Relaxed point defects in SrNb2O4 (Pbcm)

Each is one defect in a periodic cell, named by the atoms that it adds and removes. Nearby atoms may have rearranged, and its site needn't be the most stable one. Unless it was free, the lattice is the bulk crystal's, which may come from another functional.

One interstitial O atom (Nb32O65Sr16, charge -5, atomic moments summing to 0.9 μB), loosely relaxed in r2SCAN:
113
Lattice="0 0 -11.7578 10.1833 0 -5.8789 0 -12.5367 0" pbc="T T T"
Nb 9.383 -9.421 -16.116
Sr 9.184 -6.256 -16.127
O 7.698 -8.108 -16.042
O 5.123 -8.012 -14.71
O 10.176 -4.473 -14.688
Nb 8.453 -3.157 -14.708
O 10.148 -1.804 -14.733
Nb 6.809 -9.588 -14.635
O 6.933 -11.703 -13.994
Sr 4.265 -12.476 -13.267
Sr 9.016 -12.489 -13.311
O 7.71 -8.13 -13.266
O 2.58 -10.648 -13.213
Nb 9.382 -9.398 -13.163
Nb 4.228 -9.297 -13.218
O 2.593 -7.985 -13.188
Sr 6.121 -6.383 -13.232
O 7.616 -4.47 -13.249
Nb 5.923 -3.133 -13.239
O 7.613 -1.91 -13.214
O 8.1 -10.801 -11.94
O 0.045 -10.706 -11.778
O 5.05 -10.661 -11.771
O 5.053 -4.47 -11.787
O 10.178 -4.487 -11.779
Nb 8.46 -3.187 -11.765
Nb 3.36 -3.099 -11.775
O 5.09 -1.808 -11.764
Nb 1.745 -9.359 -11.736
Nb 6.712 -9.255 -11.663
O 0.046 -7.994 -11.662
O 4.981 -7.906 -11.716
O 10.144 -1.819 -11.746
Sr 6.379 -12.332 -10.61
Nb 9.095 -9.748 -10.439
Sr 0.975 -12.442 -10.33
O 2.591 -10.707 -10.274
Nb 4.262 -9.384 -10.269
Sr 4.06 -6.223 -10.258
O 7.602 -4.485 -10.284
O 2.494 -4.418 -10.313
Nb 5.922 -3.164 -10.304
Nb 0.822 -3.139 -10.304
O 7.619 -1.894 -10.316
O 2.508 -1.814 -10.298
O 2.556 -8.072 -10.248
O 7.638 -8.06 -10.186
Sr 9.226 -6.365 -10.219
O 7.995 -11.323 -9.422
O 5.083 -1.792 -8.866
O 10.154 -1.791 -8.867
O 0.063 -10.76 -8.78
O 5.133 -10.757 -8.8
Nb 6.897 -9.496 -8.792
Nb 1.753 -9.388 -8.792
O 0.061 -8.031 -8.815
O 5.123 -8.013 -8.837
O 5.061 -4.455 -8.807
O 10.176 -4.456 -8.791
Nb 3.358 -3.107 -8.837
Nb 8.454 -3.143 -8.832
Sr 9.065 -12.447 -7.528
Sr 4.18 -12.52 -7.401
O 2.624 -8.023 -7.356
Sr 6.117 -6.333 -7.413
O 2.514 -4.409 -7.37
O 7.61 -4.418 -7.356
Nb 0.828 -3.091 -7.36
Nb 5.918 -3.093 -7.369
O 2.518 -1.79 -7.362
O 7.595 -1.821 -7.363
O 2.643 -10.66 -7.335
Nb 4.3 -9.329 -7.346
Nb 9.399 -9.297 -7.319
O 7.738 -8.016 -7.314
Sr 0.979 -6.353 -7.304
O 7.695 -10.578 -7.13
O 0.29 -10.814 -5.944
O 5.14 -10.678 -5.886
Nb 1.772 -9.354 -5.858
O 5.135 -7.967 -5.852
O 5.067 -4.466 -5.928
O 10.157 -4.444 -5.906
Nb 3.358 -3.118 -5.899
Nb 8.45 -3.121 -5.894
O 5.072 -1.793 -5.872
O 10.141 -1.768 -5.875
Nb 6.856 -9.305 -5.811
O 0.019 -8.044 -5.807
O 7.739 -10.687 -4.505
Sr 1.034 -12.431 -4.395
O 2.618 -10.649 -4.393
Nb 4.255 -9.344 -4.413
O 2.578 -8.006 -4.409
Sr 4.12 -6.207 -4.41
O 7.595 -4.462 -4.435
O 2.509 -4.437 -4.421
Nb 0.826 -3.16 -4.422
Nb 5.919 -3.166 -4.427
O 7.608 -1.864 -4.415
O 2.517 -1.832 -4.429
Sr 6.17 -12.429 -4.328
O 4.907 -10.637 -2.984
Nb 3.36 -3.113 -2.952
O 5.076 -1.823 -2.976
O 0.132 -10.656 -2.876
Nb 1.74 -9.31 -2.935
O 5.063 -4.478 -2.927
O 0.087 -7.951 -2.839
O 2.513 -4.381 -1.48
Nb 0.83 -3.059 -1.482
O 2.537 -1.768 -1.49
Sr 1.006 -6.284 -1.404
